Relaxed structures from a DFT study of these cases:
- HfCl4 adsorbed on a full inhibitor layer of acetylacetone (enol) (bound by Hacac + OH* → C5H7O2* + H2O; 2.8 per nm²) on Cu2O(100) with 5.6 bridging OH per nm² (a model of copper's native oxide)
- the reaction [C5H7O2]* + HfCl4 → Cl* + [C5H7O2]HfCl3* at a full inhibitor layer of acetylacetone (enol) (bound by Hacac + OH* → C5H7O2* + H2O; 2.8 per nm²) on Cu2O(100) with 5.6 bridging OH per nm² (a model of copper's native oxide)
- the reaction HfCl4 → HfCl3* + Cl* at a full inhibitor layer of acetylacetone (enol) (bound by Hacac + OH* → C5H7O2* + H2O; 2.8 per nm²) on Cu2O(100) with 5.6 bridging OH per nm² (a model of copper's native oxide)
- the reaction O-H* + HfCl4 → O-HfCl3* + HCl at a full inhibitor layer of acetylacetone (enol) (bound by Hacac + OH* → C5H7O2* + H2O; 2.8 per nm²) on Cu2O(100) with 5.6 bridging OH per nm² (a model of copper's native oxide)
- HfCl4 adsorbed on a full inhibitor layer of acetylacetone (enol) (bound by Hacac + OH* → C5H7O2* + H2O; 2.8 per nm²), less one molecule per cell, on Cu2O(100) with 5.6 bridging OH per nm² (a model of copper's native oxide)
- the reaction [C5H7O2]* + HfCl4 → Cl* + [C5H7O2]HfCl3* at a full inhibitor layer of acetylacetone (enol) (bound by Hacac + OH* → C5H7O2* + H2O; 2.8 per nm²), less one molecule per cell, on Cu2O(100) with 5.6 bridging OH per nm² (a model of copper's native oxide)
- the reaction O-H* + HfCl4 → O-HfCl3* + HCl at a full inhibitor layer of acetylacetone (enol) (bound by Hacac + OH* → C5H7O2* + H2O; 2.8 per nm²), less one molecule per cell, on Cu2O(100) with 5.6 bridging OH per nm² (a model of copper's native oxide)

They can include metastable forms and reference structures, such as a clean host or a free molecule. Learned potentials proposed many of the starting structures, and made any amorphous part.

A slab (C15Cu64H34O43), relaxed in r2SCAN+rVV10 with the first 56 atoms held:
156
Lattice="11.9648 0 0 0 11.9648 0 0 0 27.5" pbc="T T F"
H 2.984 0.804 6.008
H 8.967 0.816 6.012
H 5.975 3.802 6.002
H 11.955 3.81 6.005
H 2.991 6.791 6.003
H 8.97 6.787 6
H 5.982 9.79 6.003
H 11.963 9.783 6.015
O 5.976 2.989 6.521
O 11.957 2.994 6.521
O 2.989 5.976 6.522
O 8.971 5.975 6.521
O 5.98 8.975 6.521
O 11.962 8.967 6.53
O 2.984 11.954 6.526
O 8.966 11.963 6.525
Cu 1.565 0.014 7.71
Cu 4.402 0.014 7.711
Cu 7.549 0.019 7.711
Cu 10.384 0.017 7.71
Cu 1.411 3.013 7.706
Cu 4.558 3.011 7.706
Cu 7.394 3.013 7.707
Cu 10.54 3.014 7.707
Cu 1.57 6.001 7.706
Cu 4.406 5.999 7.708
Cu 7.552 5.999 7.706
Cu 10.388 6.001 7.708
Cu 1.416 8.988 7.714
Cu 4.563 8.997 7.706
Cu 7.397 8.995 7.708
Cu 10.542 8.988 7.713
O 5.975 0.001 8.656
O 2.984 2.989 8.651
O 8.967 2.991 8.653
O 5.98 5.982 8.652
O 11.962 5.983 8.652
O 2.992 8.972 8.655
O 8.968 8.971 8.656
O 11.957 11.963 8.655
Cu 2.983 1.487 9.713
Cu 5.978 1.505 9.71
Cu 8.969 1.488 9.714
Cu 11.959 1.503 9.708
Cu 2.985 4.491 9.708
Cu 5.98 4.481 9.716
Cu 8.97 4.493 9.71
Cu 11.96 4.482 9.714
Cu 2.989 7.469 9.715
Cu 5.978 7.486 9.708
Cu 8.969 7.469 9.718
Cu 11.961 7.485 9.71
Cu 2.986 10.476 9.71
Cu 5.977 10.463 9.717
Cu 8.969 10.476 9.71
Cu 11.958 10.46 9.715
O 3.024 0.001 10.79
O 0.005 2.988 10.79
O 5.972 2.99 10.794
O 2.957 5.974 10.791
O 8.957 5.978 10.793
O 0.014 8.97 10.785
O 5.97 8.97 10.786
O 8.98 11.963 10.791
Cu 7.497 2.98 11.829
Cu 7.471 8.944 11.838
Cu 1.45 2.985 11.92
Cu 4.476 2.981 11.866
Cu 10.507 3 11.898
Cu 1.507 5.985 11.918
Cu 4.403 5.993 11.916
Cu 7.453 5.975 11.86
Cu 10.457 5.965 11.864
Cu 10.496 8.932 11.863
Cu 1.51 8.961 11.852
Cu 4.486 8.962 11.864
Cu 1.539 11.928 11.869
Cu 4.521 11.918 11.865
Cu 7.535 11.948 11.918
Cu 10.445 11.955 11.894
O 2.977 2.965 12.939
O 8.985 2.973 12.904
O 5.938 5.993 12.914
O 11.952 5.959 12.93
O 8.975 8.943 12.889
O 2.996 8.953 12.918
O 0.017 11.91 12.898
O 6.018 11.89 12.946
Cu 6.049 1.529 13.835
Cu 6.059 4.401 13.813
Cu 8.92 4.575 13.831
Cu 3.17 1.387 13.855
Cu 0.037 1.505 13.854
Cu 2.992 4.522 13.909
Cu 3.015 7.385 13.935
Cu 8.958 7.388 13.859
Cu 0.035 7.534 13.888
Cu 5.995 7.543 13.892
Cu 6.086 10.329 13.909
Cu 0.083 10.352 13.861
Cu 3.14 10.513 13.894
Cu 9.079 10.496 13.852
Cu 9.086 1.428 13.95
Cu 0.029 4.402 13.954
O 6.139 2.97 14.976
O 8.917 5.987 15.038
O 0.086 2.881 15.11
O 6.119 8.929 15.119
O 0.133 8.963 15.067
O 9.155 11.875 15.11
O 3.312 11.955 15.062
O 3.043 5.91 15.159
H 7.038 2.964 15.364
H 1.033 8.932 15.445
H 4.214 11.948 15.41
H 9.8 5.946 15.456
H 7.002 8.844 15.504
O 8.723 2.619 15.774
O 11.511 5.545 15.788
O 2.784 8.647 15.758
H 1.841 1.196 16.314
H 4.8 4.132 16.252
C 0.452 2.814 16.363
C 3.583 5.884 16.355
H 10.544 9.985 16.358
C 9.393 11.788 16.393
H 0.172 0.718 16.558
H 3.136 3.85 16.737
H 8.833 9.763 16.677
C 0.914 1.475 16.829
C 3.458 8.347 16.777
C 9.034 2.242 16.929
C 3.979 4.538 16.854
C 0.031 5.219 16.9
C 9.688 10.414 16.893
C 3.798 7.013 17.122
C 0.449 3.901 17.218
H 4.842 9.88 17.159
C 9.378 0.904 17.255
H 0.8 7.091 17.523
H 9.111 4.257 17.616
C 3.949 9.471 17.644
H 3.201 10.263 17.683
H 1.077 1.453 17.905
H 4.281 4.567 17.9
C 0.164 6.303 17.934
C 8.979 3.261 18.037
H 9.875 10.402 17.965
H 11.147 6.75 18.111
H 4.308 6.858 18.064
H 0.814 3.723 18.221
H 9.619 0.694 18.289
H 7.989 3.218 18.503
H 4.219 9.146 18.648
H 9.723 3.069 18.81
H 0.585 5.952 18.875

A slab (C15Cl4Cu64H34HfO43), relaxed in r2SCAN+rVV10 with the first 56 atoms held:
161
Lattice="11.9648 0 0 0 11.9648 0 0 0 27.5" pbc="T T F"
H 2.984 0.804 6.008
H 8.967 0.816 6.012
H 5.975 3.802 6.002
H 11.955 3.81 6.005
H 2.991 6.791 6.003
H 8.97 6.787 6
H 5.982 9.79 6.003
H 11.963 9.783 6.015
O 5.976 2.989 6.521
O 11.957 2.994 6.521
O 2.989 5.976 6.522
O 8.971 5.975 6.521
O 5.98 8.975 6.521
O 11.962 8.967 6.53
O 2.984 11.954 6.526
O 8.966 11.963 6.525
Cu 1.565 0.014 7.71
Cu 4.402 0.014 7.711
Cu 7.549 0.019 7.711
Cu 10.384 0.017 7.71
Cu 1.411 3.013 7.706
Cu 4.558 3.011 7.706
Cu 7.394 3.013 7.707
Cu 10.54 3.014 7.707
Cu 1.57 6.001 7.706
Cu 4.406 5.999 7.708
Cu 7.552 5.999 7.706
Cu 10.388 6.001 7.708
Cu 1.416 8.988 7.714
Cu 4.563 8.997 7.706
Cu 7.397 8.995 7.708
Cu 10.542 8.988 7.713
O 5.975 0.001 8.656
O 2.984 2.989 8.651
O 8.967 2.991 8.653
O 5.98 5.982 8.652
O 11.962 5.983 8.652
O 2.992 8.972 8.655
O 8.968 8.971 8.656
O 11.957 11.963 8.655
Cu 2.983 1.487 9.713
Cu 5.978 1.505 9.71
Cu 8.969 1.488 9.714
Cu 11.959 1.503 9.708
Cu 2.985 4.491 9.708
Cu 5.98 4.481 9.716
Cu 8.97 4.493 9.71
Cu 11.96 4.482 9.714
Cu 2.989 7.469 9.715
Cu 5.978 7.486 9.708
Cu 8.969 7.469 9.718
Cu 11.961 7.485 9.71
Cu 2.986 10.476 9.71
Cu 5.977 10.463 9.717
Cu 8.969 10.476 9.71
Cu 11.958 10.46 9.715
O 2.879 0.001 10.787
O 5.997 2.992 10.785
O 11.953 2.994 10.793
O 2.952 5.973 10.794
O 8.994 5.974 10.791
O 6.037 8.965 10.791
O 11.953 8.973 10.783
O 9.014 11.962 10.793
Cu 7.507 2.932 11.839
Cu 4.463 2.952 11.803
Cu 7.487 6.005 11.84
Cu 1.5 8.981 11.824
Cu 4.52 8.957 11.834
Cu 4.412 11.859 11.805
Cu 7.482 11.858 11.803
Cu 1.424 0.054 11.925
Cu 1.444 2.992 11.902
Cu 10.515 2.956 11.921
Cu 1.509 5.997 11.934
Cu 4.426 6.033 11.896
Cu 10.475 5.973 11.874
Cu 7.521 8.946 11.889
Cu 10.499 8.973 11.895
Cu 10.43 0.051 11.964
O 5.952 11.73 12.799
O 8.996 2.85 12.934
O 2.979 2.97 12.895
O 5.979 6.042 12.886
O 3.003 8.955 12.857
O 11.913 0.194 13.04
O 11.948 5.984 12.967
O 9.023 8.949 12.974
Cu 5.915 1.383 13.671
Cu 5.961 4.419 13.723
Cu 8.688 1.27 13.829
Cu 3.077 1.384 13.823
Cu 8.943 4.44 13.834
Cu 8.942 7.312 13.818
Cu 0.061 7.601 13.842
Cu 3.074 4.528 13.855
Cu 3.035 7.4 13.893
Cu 5.984 10.261 13.926
Cu 0.099 10.531 13.871
Cu 3.059 10.515 13.853
Cu 8.757 10.532 13.875
Cu 0.131 1.761 14.001
Cu 11.945 4.498 14.043
Cu 6.002 7.53 13.953
O 5.807 2.89 14.714
O 8.946 5.863 14.96
O 0.18 9.061 14.956
O 3.141 11.95 15.015
O 3.094 5.915 15.094
O 8.284 11.895 15.071
O 5.959 8.896 15.181
O 0.115 3.128 15.328
H 1.073 9.03 15.352
H 6.428 2.845 15.459
H 4.022 11.952 15.456
O 2.75 8.639 15.696
H 6.752 8.877 15.734
O 5.673 11.947 15.985
H 10.636 11.339 16.136
H 10.36 1.11 16.342
H 2.211 1.618 16.288
H 5.134 4.439 16.339
O 11.343 5.79 16.307
C 3.627 5.905 16.3
H 3.522 3.773 16.42
C 8.597 11.928 16.362
C 0.744 3.15 16.472
C 10.043 0.116 16.684
H 0.637 1.044 16.74
Hf 9.373 6.393 16.75
C 3.387 8.347 16.74
C 4.146 4.595 16.775
C 1.341 1.862 16.911
Cl 9.62 8.722 16.96
C 6.213 0.055 17.102
C 3.77 7.027 17.078
C 0.324 5.542 17.152
C 0.919 4.288 17.26
Cl 6.987 6.425 17.331
C 7.629 11.908 17.326
Cl 7.497 3.081 17.37
H 0.913 7.542 17.448
H 3.279 10.372 17.386
H 7.228 4.376 17.46
H 4.858 9.588 17.605
C 3.775 9.449 17.677
H 10.24 0.028 17.751
H 4.243 4.564 17.86
H 1.638 1.885 17.957
H 4.27 6.89 18.026
H 4.325 0.408 18.056
H 1.581 4.16 18.105
C 0.716 6.657 18.058
C 5.378 0.346 18.324
H 7.966 11.954 18.354
H 1.585 6.422 18.665
H 11.836 6.896 18.71
H 3.543 9.194 18.713
H 5.699 1.295 18.762
Cl 9.72 5.194 18.813
H 5.521 11.542 19.086

A slab (C15Cl3Cu64H33HfO43), relaxed in r2SCAN+rVV10 with the first 56 atoms held:
159
Lattice="11.9648 0 0 0 11.9648 0 0 0 27.5" pbc="T T F"
H 2.984 0.804 6.008
H 8.967 0.816 6.012
H 5.975 3.802 6.002
H 11.955 3.81 6.005
H 2.991 6.791 6.003
H 8.97 6.787 6
H 5.982 9.79 6.003
H 11.963 9.783 6.015
O 5.976 2.989 6.521
O 11.957 2.994 6.521
O 2.989 5.976 6.522
O 8.971 5.975 6.521
O 5.98 8.975 6.521
O 11.962 8.967 6.53
O 2.984 11.954 6.526
O 8.966 11.963 6.525
Cu 1.565 0.014 7.71
Cu 4.402 0.014 7.711
Cu 7.549 0.019 7.711
Cu 10.384 0.017 7.71
Cu 1.411 3.013 7.706
Cu 4.558 3.011 7.706
Cu 7.394 3.013 7.707
Cu 10.54 3.014 7.707
Cu 1.57 6.001 7.706
Cu 4.406 5.999 7.708
Cu 7.552 5.999 7.706
Cu 10.388 6.001 7.708
Cu 1.416 8.988 7.714
Cu 4.563 8.997 7.706
Cu 7.397 8.995 7.708
Cu 10.542 8.988 7.713
O 5.975 0.001 8.656
O 2.984 2.989 8.651
O 8.967 2.991 8.653
O 5.98 5.982 8.652
O 11.962 5.983 8.652
O 2.992 8.972 8.655
O 8.968 8.971 8.656
O 11.957 11.963 8.655
Cu 2.983 1.487 9.713
Cu 5.978 1.505 9.71
Cu 8.969 1.488 9.714
Cu 11.959 1.503 9.708
Cu 2.985 4.491 9.708
Cu 5.98 4.481 9.716
Cu 8.97 4.493 9.71
Cu 11.96 4.482 9.714
Cu 2.989 7.469 9.715
Cu 5.978 7.486 9.708
Cu 8.969 7.469 9.718
Cu 11.961 7.485 9.71
Cu 2.986 10.476 9.71
Cu 5.977 10.463 9.717
Cu 8.969 10.476 9.71
Cu 11.958 10.46 9.715
O 2.917 0.001 10.792
O 0.046 2.994 10.789
O 6.02 2.99 10.792
O 2.867 5.974 10.79
O 8.95 5.975 10.787
O 0.055 8.972 10.778
O 6.004 8.969 10.787
O 8.998 11.961 10.796
Cu 7.545 2.898 11.836
Cu 7.387 5.978 11.77
Cu 7.514 8.986 11.846
Cu 4.442 11.914 11.826
Cu 7.471 11.911 11.827
Cu 1.456 0.032 11.919
Cu 10.438 0.024 11.944
Cu 1.489 3.011 11.918
Cu 4.521 2.97 11.862
Cu 10.571 2.956 11.91
Cu 1.437 6.01 11.948
Cu 4.341 6.005 11.877
Cu 10.403 5.982 11.911
Cu 1.537 8.981 11.86
Cu 4.512 8.968 11.865
Cu 10.549 8.978 11.858
O 5.89 5.984 12.847
O 9.06 2.851 12.916
O 3.014 3.013 12.929
O 3.018 8.949 12.923
O 9.047 8.969 12.888
O 5.957 11.858 12.861
O 11.932 0.127 13.015
O 11.884 6.012 12.996
Cu 8.733 4.51 13.655
Cu 8.696 7.363 13.709
Cu 8.772 1.268 13.828
Cu 3.123 1.42 13.835
Cu 6.053 1.483 13.809
Cu 6.027 4.389 13.76
Cu 8.832 10.518 13.843
Cu 3.144 4.541 13.93
Cu 5.953 7.524 13.863
Cu 0.065 7.609 13.895
Cu 6.011 10.314 13.894
Cu 0.127 10.48 13.884
Cu 3.111 10.521 13.893
Cu 0.197 1.689 13.965
Cu 0.019 4.459 13.966
Cu 3.088 7.397 13.959
O 8.303 5.916 14.787
O 6.149 2.962 14.925
O 3.223 0.018 15.018
O 0.203 9.05 15.03
O 6.002 8.895 15.096
O 8.4 11.857 15.054
O 0.218 3.087 15.247
O 3.199 5.922 15.175
H 4.117 0.041 15.431
H 6.989 2.977 15.413
H 1.106 9.019 15.406
H 6.812 8.858 15.624
O 2.775 8.619 15.766
O 5.785 0.069 15.899
H 10.682 0.565 16.161
H 2.221 1.58 16.24
O 11.071 5.6 16.298
C 8.689 11.891 16.35
C 0.779 3.145 16.414
H 5.223 4.4 16.415
C 3.747 5.929 16.372
H 10.506 10.785 16.357
Hf 9.04 5.8 16.524
Cl 9.043 3.316 16.618
H 3.585 3.812 16.551
C 10.127 11.754 16.701
Cl 9.265 8.209 16.835
C 3.479 8.375 16.781
H 0.678 1.083 16.867
C 1.408 1.896 16.908
C 4.251 4.619 16.866
C 6.316 0.314 17.001
H 4.511 10.182 17.016
C 0.115 5.477 17.104
C 3.902 7.068 17.133
C 0.856 4.309 17.194
C 7.709 0.13 17.28
H 0.557 7.521 17.313
C 3.883 9.537 17.635
H 10.302 11.853 17.77
H 4.414 0.758 17.882
H 1.781 1.999 17.925
H 4.373 4.616 17.949
H 2.998 10.118 17.908
H 1.556 4.264 18.017
C 0.418 6.653 17.966
C 5.471 0.88 18.112
H 4.449 6.95 18.059
H 5.696 1.949 18.2
Cl 7.37 5.758 18.235
H 8.027 0.245 18.308
H 4.433 9.246 18.528
H 1.305 6.501 18.575
H 11.525 6.89 18.602
H 5.705 0.421 19.074

A slab (C15Cl4Cu64H34HfO43), relaxed in r2SCAN+rVV10 with the first 56 atoms held:
161
Lattice="11.9648 0 0 0 11.9648 0 0 0 27.5" pbc="T T F"
H 2.984 0.804 6.008
H 8.967 0.816 6.012
H 5.975 3.802 6.002
H 11.955 3.81 6.005
H 2.991 6.791 6.003
H 8.97 6.787 6
H 5.982 9.79 6.003
H 11.963 9.783 6.015
O 5.976 2.989 6.521
O 11.957 2.994 6.521
O 2.989 5.976 6.522
O 8.971 5.975 6.521
O 5.98 8.975 6.521
O 11.962 8.967 6.53
O 2.984 11.954 6.526
O 8.966 11.963 6.525
Cu 1.565 0.014 7.71
Cu 4.402 0.014 7.711
Cu 7.549 0.019 7.711
Cu 10.384 0.017 7.71
Cu 1.411 3.013 7.706
Cu 4.558 3.011 7.706
Cu 7.394 3.013 7.707
Cu 10.54 3.014 7.707
Cu 1.57 6.001 7.706
Cu 4.406 5.999 7.708
Cu 7.552 5.999 7.706
Cu 10.388 6.001 7.708
Cu 1.416 8.988 7.714
Cu 4.563 8.997 7.706
Cu 7.397 8.995 7.708
Cu 10.542 8.988 7.713
O 5.975 0.001 8.656
O 2.984 2.989 8.651
O 8.967 2.991 8.653
O 5.98 5.982 8.652
O 11.962 5.983 8.652
O 2.992 8.972 8.655
O 8.968 8.971 8.656
O 11.957 11.963 8.655
Cu 2.983 1.487 9.713
Cu 5.978 1.505 9.71
Cu 8.969 1.488 9.714
Cu 11.959 1.503 9.708
Cu 2.985 4.491 9.708
Cu 5.98 4.481 9.716
Cu 8.97 4.493 9.71
Cu 11.96 4.482 9.714
Cu 2.989 7.469 9.715
Cu 5.978 7.486 9.708
Cu 8.969 7.469 9.718
Cu 11.961 7.485 9.71
Cu 2.986 10.476 9.71
Cu 5.977 10.463 9.717
Cu 8.969 10.476 9.71
Cu 11.958 10.46 9.715
O 5.935 2.993 10.793
O 11.799 2.994 10.782
O 2.938 5.976 10.778
O 9.005 5.976 10.808
O 6.127 8.973 10.788
O 11.817 8.968 10.787
O 3.125 11.963 10.773
O 9.012 11.957 10.786
Cu 1.445 8.969 11.717
Cu 4.554 8.993 11.74
Cu 1.609 0.049 11.809
Cu 4.386 2.996 11.809
Cu 7.452 5.969 11.785
Cu 4.627 0.008 11.864
Cu 10.5 0.032 11.862
Cu 7.399 2.935 11.906
Cu 1.315 2.99 11.868
Cu 10.313 2.99 11.884
Cu 1.468 5.916 11.875
Cu 4.414 6.039 11.863
Cu 7.62 0.004 11.975
Cu 10.445 5.916 11.958
Cu 7.553 8.883 11.967
Cu 10.383 8.852 11.957
O 2.998 8.965 12.692
O 0.092 0.173 12.831
O 2.855 2.993 12.857
O 5.962 6.049 12.859
O 6.105 0.105 12.986
O 8.865 2.863 13.017
O 0.006 5.788 12.978
O 8.963 8.796 13.149
Cu 3.133 1.39 13.736
Cu 11.652 1.777 13.69
Cu 0.19 7.508 13.682
Cu 0.192 10.523 13.684
Cu 3.076 10.526 13.698
Cu 9.346 10.534 13.743
Cu 5.586 4.489 13.762
Cu 2.946 7.455 13.809
Cu 5.746 7.636 13.768
Cu 5.735 1.709 13.86
Cu 2.81 4.54 13.852
Cu 8.517 4.458 13.854
Cu 5.98 10.469 13.859
Cu 9.07 1.25 14.013
Cu 11.795 4.254 14.002
Cu 9.657 7.348 14.172
O 0.307 9.036 14.735
H 7.198 6.193 14.791
O 3.2 11.929 14.924
O 5.203 3.143 14.957
O 8.09 5.864 15.014
O 2.77 5.995 15.031
O 5.777 9.026 14.967
O 9.823 11.811 15.113
O 11.296 2.907 15.241
H 1.177 9.017 15.183
H 4.08 11.837 15.312
O 7.486 1.458 15.428
O 2.85 8.798 15.552
H 6.531 8.892 15.569
H 1.764 2.137 15.713
H 5.852 3.215 15.674
H 0.894 0.623 15.834
Cl 10.774 6.464 15.98
C 1.029 1.598 16.318
C 11.705 2.346 16.346
C 2.996 5.967 16.326
H 10.689 9.652 16.349
C 9.442 11.391 16.305
H 3.498 3.898 16.404
C 7.341 0.764 16.474
H 5.23 1.032 16.686
C 3.284 8.427 16.674
H 1.834 4.303 16.869
C 2.88 4.619 16.949
C 8.263 11.758 16.925
O 9.263 3.904 16.982
C 10.421 10.498 16.988
Hf 8.569 5.854 17.086
C 3.293 7.073 17.093
Cl 7.837 8.182 17.143
H 11.349 11.058 17.15
C 6.123 1.034 17.318
H 1.433 1.427 17.315
H 4.839 9.7 17.281
C 10.933 2.326 17.499
H 3.227 10.394 17.491
Cl 6.367 4.992 17.561
C 3.814 9.481 17.6
H 6.19 2.043 17.739
C 9.736 3.003 17.755
H 10.044 10.133 17.94
H 8.055 11.28 17.873
H 3.166 4.63 17.998
H 6.004 0.316 18.128
H 3.56 6.876 18.121
H 11.294 1.693 18.299
H 3.839 9.158 18.639
C 9.009 2.703 19.027
H 7.973 3.028 18.96
H 9.069 1.642 19.271
Cl 9.534 6.062 19.257
H 9.477 3.273 19.836

A slab (C15Cl4Cu64H34HfO43), relaxed in r2SCAN+rVV10 with the first 56 atoms held:
161
Lattice="11.9648 0 0 0 11.9648 0 0 0 27.5" pbc="T T F"
H 2.984 0.804 6.008
H 8.967 0.816 6.012
H 5.975 3.802 6.002
H 11.955 3.81 6.005
H 2.991 6.791 6.003
H 8.97 6.787 6
H 5.982 9.79 6.003
H 11.963 9.783 6.015
O 5.976 2.989 6.521
O 11.957 2.994 6.521
O 2.989 5.976 6.522
O 8.971 5.975 6.521
O 5.98 8.975 6.521
O 11.962 8.967 6.53
O 2.984 11.954 6.526
O 8.966 11.963 6.525
Cu 1.565 0.014 7.71
Cu 4.402 0.014 7.711
Cu 7.549 0.019 7.711
Cu 10.384 0.017 7.71
Cu 1.411 3.013 7.706
Cu 4.558 3.011 7.706
Cu 7.394 3.013 7.707
Cu 10.54 3.014 7.707
Cu 1.57 6.001 7.706
Cu 4.406 5.999 7.708
Cu 7.552 5.999 7.706
Cu 10.388 6.001 7.708
Cu 1.416 8.988 7.714
Cu 4.563 8.997 7.706
Cu 7.397 8.995 7.708
Cu 10.542 8.988 7.713
O 5.975 0.001 8.656
O 2.984 2.989 8.651
O 8.967 2.991 8.653
O 5.98 5.982 8.652
O 11.962 5.983 8.652
O 2.992 8.972 8.655
O 8.968 8.971 8.656
O 11.957 11.963 8.655
Cu 2.983 1.487 9.713
Cu 5.978 1.505 9.71
Cu 8.969 1.488 9.714
Cu 11.959 1.503 9.708
Cu 2.985 4.491 9.708
Cu 5.98 4.481 9.716
Cu 8.97 4.493 9.71
Cu 11.96 4.482 9.714
Cu 2.989 7.469 9.715
Cu 5.978 7.486 9.708
Cu 8.969 7.469 9.718
Cu 11.961 7.485 9.71
Cu 2.986 10.476 9.71
Cu 5.977 10.463 9.717
Cu 8.969 10.476 9.71
Cu 11.958 10.46 9.715
O 5.935 2.992 10.793
O 11.795 2.994 10.782
O 2.936 5.975 10.777
O 9.007 5.976 10.809
O 6.127 8.973 10.786
O 11.826 8.968 10.787
O 3.118 11.963 10.774
O 9.021 11.957 10.786
Cu 1.451 8.965 11.721
Cu 4.556 8.987 11.74
Cu 1.606 0.046 11.816
Cu 4.384 2.993 11.808
Cu 7.457 5.962 11.789
Cu 4.626 0.01 11.857
Cu 10.507 0.032 11.865
Cu 7.4 2.94 11.908
Cu 1.309 2.99 11.87
Cu 10.311 2.997 11.887
Cu 1.469 5.924 11.879
Cu 10.456 5.928 11.947
Cu 4.412 6.035 11.86
Cu 7.624 0.011 11.967
Cu 7.554 8.879 11.96
Cu 10.393 8.854 11.955
O 3.003 8.951 12.696
O 0.092 0.168 12.845
O 2.852 2.986 12.856
O 5.96 6.046 12.854
O 6.108 0.115 12.974
O 8.865 2.873 13.023
O 0.006 5.81 12.983
O 8.966 8.798 13.141
Cu 3.143 1.38 13.726
Cu 11.644 1.782 13.686
Cu 0.219 7.52 13.699
Cu 0.212 10.522 13.703
Cu 3.087 10.517 13.692
Cu 9.343 10.541 13.735
Cu 5.587 4.486 13.759
Cu 2.957 7.443 13.819
Cu 5.768 7.635 13.761
Cu 6.009 10.477 13.848
Cu 5.738 1.716 13.855
Cu 8.463 4.439 13.891
Cu 2.808 4.53 13.856
Cu 9.067 1.26 14.018
Cu 11.831 4.258 13.984
Cu 9.684 7.436 14.228
H 7.153 6.183 14.847
O 0.346 9.041 14.761
O 3.222 11.92 14.915
O 5.203 3.145 14.96
O 2.784 5.981 15.04
O 5.812 9.032 14.951
O 8.023 5.809 15.079
O 9.807 11.812 15.114
O 11.315 2.927 15.237
H 1.219 9.023 15.201
H 4.108 11.823 15.289
O 7.476 1.462 15.434
O 2.896 8.782 15.562
H 6.557 8.894 15.563
H 1.782 2.154 15.667
H 5.855 3.213 15.675
H 0.93 0.632 15.834
Cl 10.718 6.505 15.985
C 1.063 1.619 16.294
C 11.732 2.355 16.331
C 3.039 5.949 16.331
H 10.624 9.613 16.334
C 9.42 11.383 16.302
H 3.527 3.876 16.399
C 7.323 0.761 16.475
H 5.205 0.964 16.67
C 3.342 8.408 16.677
H 1.875 4.293 16.896
C 8.245 11.753 16.925
O 9.287 3.894 17.007
C 2.925 4.602 16.956
C 10.386 10.468 16.974
Hf 8.536 5.818 17.126
C 3.359 7.052 17.092
H 11.33 11.003 17.123
Cl 7.741 8.129 17.211
C 6.093 1.013 17.306
H 1.485 1.471 17.287
H 4.931 9.611 17.347
H 3.348 10.396 17.444
C 10.96 2.308 17.486
C 3.878 9.457 17.606
H 6.119 2.034 17.7
Cl 6.38 4.898 17.685
C 9.763 2.974 17.76
H 10.01 10.112 17.93
H 8.033 11.27 17.869
H 3.232 4.611 17.999
H 5.991 0.311 18.132
H 3.646 6.852 18.115
H 11.33 1.661 18.271
H 3.828 9.157 18.652
H 7.959 2.705 18.847
C 9.033 2.657 19.021
Cl 9.573 6.074 19.264
H 9.316 1.686 19.423
H 9.262 3.436 19.756
